Relaxed structures: amorphous Ga36Sn24In20Zn20 oxide

A learned potential made each cell by melting and quenching, and DFT then relaxed it at 0 K.

A cell of the glass, with its volume free (Ga14In8O59Sn9Zn8), relaxed in r2SCAN+rVV10:
98
Lattice="10.6407 0 0 0 10.6407 0 0 0 10.6407" pbc="T T T"
O 10.297 1.313 0.091
O 2.437 2.128 0.103
O 5.291 3.548 0.138
O 0.739 6.518 0.218
Ga 6.482 7.625 0.216
Zn 9.526 6.633 0.428
Zn 2.658 7.157 0.423
Sn 8.982 10.417 0.376
O 3.161 5.274 0.476
O 7.377 1.064 0.623
Ga 9.815 2.999 0.857
O 7.681 8.905 0.867
O 5.909 6.038 1.023
Zn 6.014 10.421 1.038
O 8.328 4.179 1.182
O 5.113 8.751 1.151
O 0.826 3.684 1.5
In 4.484 4.784 1.984
Zn 2.353 1.999 2.072
In 0.655 8.746 2.081
O 2.678 7.998 2.16
O 9.587 7.381 2.314
O 9.177 2.138 2.426
O 9.483 10.044 2.366
O 1.344 0.211 2.542
O 5.923 3.431 2.761
Ga 4.612 8.167 2.782
Zn 8.073 8.631 2.81
O 3.796 0.967 2.961
Ga 10.322 0.934 3.216
Sn 7.991 3.679 3.161
O 2.954 3.851 3.203
Ga 0.944 4.118 3.304
O 7.64 5.647 3.613
O 1.004 5.955 3.612
O 4.479 6.42 3.572
Sn 5.451 1.8 3.798
Ga 9.718 6.234 3.787
O 6.501 8.141 3.849
O 6.289 0.031 3.91
O 9.759 4.38 3.853
O 0.876 2.34 4.015
Ga 2.574 10.404 3.996
O 1.257 8.859 4.241
In 2.487 7.153 4.363
O 3.962 9.062 4.355
O 7.332 2.415 4.59
Sn 6.279 6.296 4.866
O 9.876 0.434 5.004
O 9.512 7.397 5.231
In 3.375 4.052 5.255
Sn 5.789 9.451 5.445
O 4.564 2.268 5.466
Zn 10.494 9.14 5.504
O 5.29 4.752 5.604
O 2.106 0.382 5.725
Ga 8.137 1.228 5.773
Sn 0.625 1.775 5.978
O 2.614 5.89 6.025
O 7.667 10.024 6.153
O 5.745 7.608 6.344
O 9.392 2.56 6.361
O 2.106 3.026 6.527
O 7.562 5.61 6.613
Ga 9.316 6.508 6.853
In 3.541 1.347 7.023
O 4.701 10.196 7.011
O 6.91 1.745 7.14
In 6.235 3.706 7.106
O 10.343 4.97 7.16
O 10.418 9.754 7.376
Ga 1.473 5.658 7.452
O 0.564 7.276 7.622
Ga 8.597 9.476 7.659
Ga 6.613 6.867 7.913
O 8.342 7.704 7.894
O 0.396 1.883 8.132
Sn 9.677 3.381 8.183
O 4.547 2.73 8.273
O 5.804 5.271 8.654
O 2.172 4.752 8.847
Sn 0.994 8.852 8.772
O 2.221 10.578 8.789
In 4.264 9.375 8.911
O 7.798 3.371 9.019
O 8.295 10.517 9.095
In 6.824 1.366 9.175
O 5.854 8.064 9.158
Zn 4.042 4.624 9.308
O 2.758 8.022 9.331
Ga 1.221 1.283 9.671
O 5.103 0.35 9.935
O 10.319 4.014 9.941
O 7.928 6.414 10.107
Zn 4.211 2.066 10.15
Sn 6.924 4.69 10.442
O 0.013 9.192 10.536
Ga 1.361 4.765 10.592

A cell of the glass, with its volume free (Ga14In8O61Sn10Zn8), relaxed in r2SCAN+rVV10:
101
Lattice="10.8896 0 0 0 10.8896 0 0 0 10.8896" pbc="T T T"
O 9.356 2.391 0.25
O 6.157 1.48 0.437
O 1.731 7.175 0.387
Zn 6.031 9.027 0.436
Ga 9.105 9.348 0.435
O 9.623 4.987 0.472
O 6.969 4.567 0.769
Sn 0.651 0.583 0.949
O 4.135 8.664 0.903
O 1.332 9.618 1.189
Ga 2.902 3.369 1.32
Zn 0.309 7.82 1.637
Sn 8.604 3.603 1.697
In 3.382 6.705 1.683
O 1.953 1.816 1.834
O 7.259 7.164 1.79
O 2.066 4.918 1.905
Ga 6.117 0.918 2.238
O 9.488 9.03 2.24
O 6.495 9.963 2.158
Ga 6.47 5.562 2.31
O 10.252 0.849 2.531
O 7.547 2.091 2.808
O 4.067 3.051 2.775
Zn 4.405 9.372 2.841
O 10.244 3.65 2.938
O 4.815 5.836 2.945
O 4.467 0.409 3.092
O 7.755 4.663 3.342
O 0.205 6.779 3.326
O 3.09 7.973 3.386
In 7.523 8.514 3.403
Sn 0.93 4.921 3.603
Ga 9.844 10.293 3.599
Sn 2.964 1.609 3.7
Ga 10.866 2.09 3.896
Zn 4.389 4.22 4.222
O 1.28 0.623 4.304
O 1.471 3.141 4.315
O 5.627 8.373 4.325
O 8.182 10.373 4.547
Sn 7.779 3.108 4.661
O 2.654 5.404 4.801
Sn 4.063 7.032 4.859
O 5.911 2.668 5.116
O 8.636 7.702 5.059
O 10.652 9.486 5.054
O 9.485 2.142 5.218
Sn 10.632 7.409 5.253
O 5.163 5.431 5.467
O 3.384 1.8 5.676
O 10.729 5.352 5.71
Zn 5.658 9.319 5.996
Zn 1.768 0.738 6.145
O 1.532 7.409 6.134
O 7.831 4.319 6.289
Sn 8.876 9.542 6.295
Ga 5.013 1.889 6.545
O 4.085 8.209 6.514
In 1.736 5.343 6.806
O 5.291 0.072 6.891
Ga 6.105 4.701 6.853
Zn 9.805 1.992 7.168
O 7.184 8.958 7.215
Zn 9.389 5.005 7.285
O 10.054 8.207 7.31
O 2.272 10.183 7.338
Ga 2.405 8.283 7.518
O 9.443 0.096 7.604
O 0.867 1.575 7.677
O 5.186 3.359 7.75
O 6.035 6.179 7.906
Ga 3.982 10.471 8.097
O 2.494 4.025 8.155
Ga 7.316 7.459 8.205
O 2.864 6.611 8.29
O 9.636 3.425 8.387
In 0.362 10.535 8.613
O 3.936 1.309 8.727
O 0.327 5.714 8.727
O 8.705 6.363 8.687
O 7.054 1.948 8.788
Ga 10.464 7.382 8.965
Sn 2.176 2.341 9.095
O 1.102 8.647 9.136
O 3.803 9.027 9.243
In 4.664 6.938 9.266
Sn 5.388 2.46 9.688
In 2.042 5.432 9.94
O 6.552 7.584 9.982
O 1.663 0.638 10.09
Ga 10.214 3.794 10.057
In 8.096 0.985 10.2
O 1.117 3.481 10.467
O 7.589 9.909 10.513
O 3.67 3.028 10.564
O 10.073 10.774 10.558
O 9.772 7.744 10.731
Ga 2.456 8.882 10.717
O 3.986 5.719 10.783
In 8.085 6.309 10.838

A cell of the glass, with its volume free (Ga14In8O59Sn9Zn8), relaxed in r2SCAN+rVV10:
98
Lattice="10.6938 0 0 0 10.6938 0 0 0 10.6938" pbc="T T T"
O 7.497 9.621 0.032
Sn 5.626 10.22 0.18
Ga 4.787 5.237 0.46
O 8.802 7.097 0.461
O 5.536 3.509 0.575
O 8.838 3.723 0.844
Sn 7.871 5.414 0.915
O 0.422 5.518 0.946
O 2.958 5.088 1.012
O 2.845 2.455 1.289
Zn 8.141 1.565 1.408
O 4.525 9.109 1.385
Ga 1.499 3.829 1.452
O 1.604 10.33 1.618
O 6.314 0.784 1.728
In 8.908 8.867 1.691
Sn 4.714 2.075 1.814
O 5.053 6.29 1.997
Ga 0.693 6.575 2.427
O 2.272 7.616 2.382
O 0.459 2.655 2.506
Zn 5.771 7.979 2.504
O 9.236 0.066 2.552
Ga 3.353 6.1 2.646
Zn 9.465 3.428 2.715
O 7.511 5.611 2.843
Sn 3.074 9.461 2.804
In 0.461 0.694 3.132
O 7.334 8.824 3.08
O 3.824 0.668 3.167
O 1.693 5.163 3.248
O 10.091 7.614 3.161
O 7.842 2.292 3.281
O 4.991 3.021 3.657
In 7.45 0.149 3.886
In 6.881 3.965 4.15
O 4.554 8.558 4.076
Zn 8.772 6.41 4.206
O 1.564 9.805 4.183
O 9.256 4.461 4.319
O 3.881 5.931 4.451
Ga 4.358 1.571 4.718
O 10.249 1.419 5.067
Ga 2.258 5.163 5.071
Zn 0.323 8.28 5.059
O 5.887 0.718 5.316
Sn 5.132 7.161 5.416
O 1.157 3.706 5.488
O 6.683 5.639 5.55
O 8.433 10.065 5.592
Sn 9.939 3.281 5.793
O 1.315 6.646 5.751
O 9.373 7.3 5.835
O 2.996 1.34 5.966
Zn 2.164 10.228 6.017
O 7.782 3.071 6.161
O 3.495 4.06 6.201
Ga 9.895 0.182 6.42
O 6.349 8.448 6.454
Ga 8.203 8.48 6.56
O 0.454 9.594 6.631
O 3.593 9.422 6.938
Sn 2.11 2.785 7.047
O 9.614 4.844 7.061
In 5.436 10.286 7.052
Ga 0.302 6.101 7.186
O 4.528 6.719 7.239
Sn 7.548 4.873 7.375
O 0.23 2.416 7.597
Ga 7.588 1.971 7.679
O 8.977 0.806 7.917
Sn 3.878 4.952 7.938
O 5.735 4.189 8.108
O 1.827 5.13 8.115
O 6.134 1.115 8.326
O 7.71 6.652 8.258
O 8.585 8.979 8.321
O 3.345 2.861 8.716
Zn 3.056 9.239 8.727
O 8.089 3.424 8.784
O -0.001 6.793 8.848
In 5.787 7.277 8.902
O 5.141 9.223 9.152
Zn 5.359 2.63 9.397
Ga 9.174 7.585 9.393
O 1.939 0.259 9.462
Ga 8.813 10.411 9.543
In 9.937 2.888 9.587
O 4 6.063 9.62
In 1.733 6.191 10.06
O 2.155 8.248 10.06
Ga 2.53 1.856 10.207
O 1.09 3.148 10.356
O 6.406 5.945 10.444
O 9.1 1.245 10.513
O 10.083 9.262 10.492
O 4.464 1.121 10.555
Ga 1.179 9.71 10.636

A cell of the glass, with its volume free (Ga15In7O61Sn10Zn8), relaxed in r2SCAN+rVV10:
101
Lattice="10.7263 0 0 0 10.7263 0 0 0 10.7263" pbc="T T T"
Sn 10.355 1.335 0.018
Ga 6.201 7.897 0.118
O 5.531 3.76 0.234
Ga 2.471 10.51 0.787
O 10.656 3.086 0.88
Ga 4.744 2.055 1.005
O 7.961 3.593 1.215
Zn 1.75 3.708 1.176
O 6.42 6.398 1.243
Sn 7.131 10.581 1.178
O 0.888 0.462 1.441
O 8.954 0.709 1.352
O 2.994 8.794 1.409
In 8.362 5.632 1.506
O 5.639 9.275 1.535
O 10.207 8.505 1.575
Sn 4.761 5.183 1.734
O 3.67 3.36 1.898
O 3.649 0.598 2.109
O 6.225 1.514 2.117
In 1.406 7.766 2.186
Zn 10.232 2.876 2.716
Sn 10.051 10.207 2.666
Ga 7.179 2.944 2.821
Ga 4.4 9.715 2.874
O 8.065 9.695 2.893
O 3.404 6.033 2.962
O 1.292 3.507 3.056
Zn 2.658 2.029 3.252
O 5.988 4.374 3.264
O 0.647 6.344 3.388
O 8.543 6.029 3.468
O 0.796 9.308 3.636
O 8.747 3.36 3.796
O 10.2 1.107 3.862
Sn 1.993 5.021 4.184
O 6.098 7.275 4.184
O 3.336 8.867 4.162
O 5.675 10.09 4.349
Sn 7.328 8.811 4.533
O 6.784 2.108 4.675
Ga 9.892 6.345 4.704
Zn 4.247 7.252 4.695
O 3.181 3.435 4.755
Zn 5.091 3.41 4.768
O 2.335 0.918 4.866
In 7.06 5.575 4.91
Ga 1.951 9.869 4.912
O 9.328 8.166 4.951
Sn 8.776 1.773 5.057
O 0.314 4.988 5.391
O 2.849 6.126 5.634
O 8.028 10.631 5.551
Sn 6.051 0.567 5.957
Ga 2.888 2.107 6.158
O 5.555 4.802 6.168
O 4.767 2.08 6.277
O 8.621 5.692 6.268
O 7.238 8.379 6.631
O 1.489 9.286 6.629
O 9.563 2.721 6.654
In 9.249 9.047 6.842
Ga 0.096 4.069 6.93
O 4.498 7.381 6.884
Zn 2.488 7.759 6.978
O 1.867 3.433 7.146
Ga 3.928 5.55 7.096
O 9.995 0.175 7.315
O 7.131 1.656 7.368
Zn 6.055 3.313 7.431
O 5.303 10.107 7.381
O 2.941 1.127 7.827
Ga 5.803 8.254 7.836
Ga 8.879 1.504 7.942
O 2.549 6.438 8.341
In 1.161 10.596 8.313
O 4.303 4.156 8.382
In 8.481 5.929 8.4
O 9.659 7.79 8.396
O 10.464 5.003 8.458
O 7.097 4.183 8.937
Sn 2.553 2.835 8.993
O 6.495 6.734 8.992
In 4.515 0.094 9.146
O 0.796 1.809 9.185
Ga 1.139 5.801 9.394
Ga 5.455 5.171 9.598
O 5.039 8.733 9.592
O 8.741 1.969 9.671
O 2.614 9.853 9.729
O 10.442 10.144 9.874
O 2.053 4.361 10.159
Zn 3.148 7.829 10.2
Ga 7.238 2.894 10.347
O 6.144 1.08 10.382
O 3.475 1.621 10.387
Sn 9.795 8.285 10.362
O 9.076 6.366 10.505
O 1.069 7.247 10.56
O 4.227 6.158 10.711
O 7.769 9.001 10.677

A cell of the glass, with its volume free (Ga14In8O59Sn9Zn8), relaxed in r2SCAN+rVV10:
98
Lattice="10.6495 0 0 0 10.6495 0 0 0 10.6495" pbc="T T T"
O 2.738 2.149 0.244
O 8.291 2.666 0.185
Ga 1.315 6.189 0.316
O 6.287 8.833 0.294
O 5.477 0.999 0.413
Ga 0.951 2.591 0.593
O 7.633 5.417 0.615
Sn 9.77 10.049 0.838
O 2.241 4.673 0.892
Ga 5.12 7.493 0.919
O 10.552 1.158 1.326
O 3.959 8.864 1.334
Ga 2.135 8.959 1.37
Zn 5.523 2.782 1.501
O 10.299 3.72 1.516
O 7.957 0.43 1.745
O 1.376 7.293 1.778
Sn 6.006 10.209 1.783
Ga 8.768 2.283 1.999
O 9.534 8.637 2.139
O 5.575 6.45 2.349
Ga 7.104 5.29 2.427
O 7.127 3.355 2.516
Ga 2.679 4.187 2.665
O 1.775 10.066 2.782
O 4.403 3.347 2.969
O 1.863 2.559 3.075
Zn 0.569 1.067 3.33
O 8.616 5.875 3.328
In 10.513 7.121 3.291
O 6.782 9.043 3.254
O 4.962 0.395 3.375
O 3.008 5.709 3.618
O 9.556 2.249 3.673
Zn 8.647 9.528 3.664
O 0.461 5.287 4.105
In 3.463 1.892 4.3
Zn 6.202 3.292 4.329
Sn 4.711 6.476 4.285
O 4.067 8.434 4.284
Ga 2.41 9.298 4.327
O 6.347 5.308 4.443
O 10.139 10.511 4.513
In 9.565 4.103 4.709
Sn 5.634 9.644 4.803
Ga 7.859 6.638 4.922
O 1.268 7.928 4.878
O 9.153 7.992 4.894
O 2.434 0.301 5.272
O 7.763 3.038 5.412
O 7.012 0.305 5.492
In 1.887 5.704 5.543
O 6.294 7.665 5.512
In 8.991 1.289 5.657
O 4.987 2.539 5.728
O 2.394 3.544 5.983
O 3.925 6.009 6.121
In 10.571 9.114 6.12
O 8.633 5.565 6.219
O 10.142 2.916 6.435
O 4.675 10.277 6.478
Zn 4.172 4.061 6.813
Sn 5.932 1.177 7.014
Zn 7.657 3.987 7.075
O 9.226 10.411 7.07
Sn 2.893 0.227 7.336
O 0.718 5.378 7.313
Ga 6.101 7.044 7.273
O 1.751 9.236 7.321
Sn 1.074 3.329 7.575
O 5.974 5.198 7.719
In 9.58 6.295 8
O 4.638 7.822 8.041
O 1.56 1.465 8.054
O 7.155 2.334 8.055
O 7.653 7.603 8.131
O 4.305 1.666 8.214
O 10.193 8.252 8.198
Ga 8.355 9.334 8.274
O 6.611 10.354 8.427
O 3.2 4.658 8.48
Ga 3.619 6.443 8.694
O 8.321 4.749 8.84
Ga 1.211 8.681 8.987
Zn 5.226 9.225 9.245
O 3.428 10.079 9.287
O 0.341 3.362 9.572
O 2.202 7.209 9.629
Sn 6.433 5.012 9.7
In 7.364 1.2 9.802
O 8.794 10.27 9.834
Ga 3.873 1.079 9.968
Zn 3.449 3.885 10.2
O 10.312 6.104 10.181
O 4.888 6.263 10.202
O 5.357 3.522 10.378
Sn 9.39 4.357 10.516
O 0.927 9.477 10.644

A cell of the glass, with its volume free (Ga14In8O60Sn10Zn7), relaxed in r2SCAN+rVV10:
99
Lattice="10.9867 0 0 0 10.9867 0 0 0 10.9867" pbc="T T T"
O 8.934 3.725 0.043
O 4.597 0.622 0.329
O 1.485 4.378 0.264
Zn 2.725 5.822 0.443
O 6.457 5.886 0.384
Zn 6.539 0.08 0.649
O 6.203 8.997 0.871
O 6.811 2.151 0.967
O 1.734 10.861 1.017
Ga 4.999 2.457 1.201
Zn 0.16 7.448 1.339
O 2.034 7.46 1.312
O 9.752 1.378 1.361
O 9.345 6.605 1.351
O 4.4 6.716 1.615
Ga 3.403 0.112 1.733
O 10.274 9.449 1.806
Ga 0.101 0.171 1.914
Sn 8.423 2.945 1.851
Zn 0.714 3.874 1.865
O 4.727 3.985 2.273
O 3.753 1.725 2.536
Sn 5.836 5.597 2.625
Ga 3.216 7.828 2.632
O 3.954 9.553 2.624
O 6.623 10.881 2.572
O 10.041 3.875 2.703
O 7.683 4.806 2.658
Ga 5.827 9.24 2.719
O 1.94 4.321 3.218
Sn 9.428 5.797 3.243
O 0.175 6.828 3.309
O 6.148 7.493 3.37
O 0.754 0.887 3.465
Ga 3.397 3.306 3.482
O 7.788 2.249 3.681
Zn 10.199 8.744 3.707
Ga 7.325 0.432 4.161
Zn 1.699 6.019 4.175
O 8.816 7.512 4.151
O 3.283 7.108 4.284
O 8.993 10.68 4.488
O 5.643 5.048 4.606
Ga 7.235 7.918 4.843
O 6.433 9.61 4.783
Ga 8.52 3.272 4.972
Sn 10.713 0.454 5.067
O 9.454 4.866 5.094
O 0.394 9.454 5.062
O 3.568 3.252 5.298
Zn 4.794 6.572 5.449
O 6.055 1.09 5.478
O 10.045 2.306 5.565
In 5.508 3.186 5.859
O 1.293 5.396 5.943
Sn 10.978 3.982 6.211
O 7.441 3.427 6.444
O 6.682 7.177 6.374
Sn 5.686 10.396 6.525
O 4.133 9.271 6.767
Ga 0.364 9.184 6.861
O 1.456 2.816 7.049
O 0.203 0.11 7.051
In 2.86 4.479 7.069
O 3.958 6.272 7.156
O 7.497 9.941 7.429
O 10.032 7.994 7.541
O 4.591 3.454 7.875
O 9.983 4.219 7.88
In 7.691 7.859 8.011
O 1.673 8.363 7.963
Ga 8.261 3.667 8.075
Ga 1.03 1.391 8.158
Sn 3.807 7.942 8.223
O 5.603 0.566 8.275
O 1.522 5.372 8.635
Ga 7.395 0.321 8.679
O 8.317 1.91 8.677
Sn 0.298 6.979 8.764
O 2.453 0.5 8.9
O 5.763 7.895 8.944
O 7.373 5.014 8.986
In 4.151 1.559 9.35
In 5.344 4.729 9.453
O 0.334 2.409 9.553
Ga 0.442 4.232 9.702
O 10.269 5.697 9.913
O 3.976 6.218 9.945
O 8.382 7.659 9.936
O 10.696 10.716 9.934
O 3.544 8.833 10.036
In 1.686 9.848 10.142
In 9.598 1.525 10.292
O 0.325 8.175 10.379
O 7.985 10.804 10.356
O 4.473 3.202 10.552
Sn 8.42 5.726 10.754
In 9.421 9.25 10.796
Sn 5.224 7.619 10.881
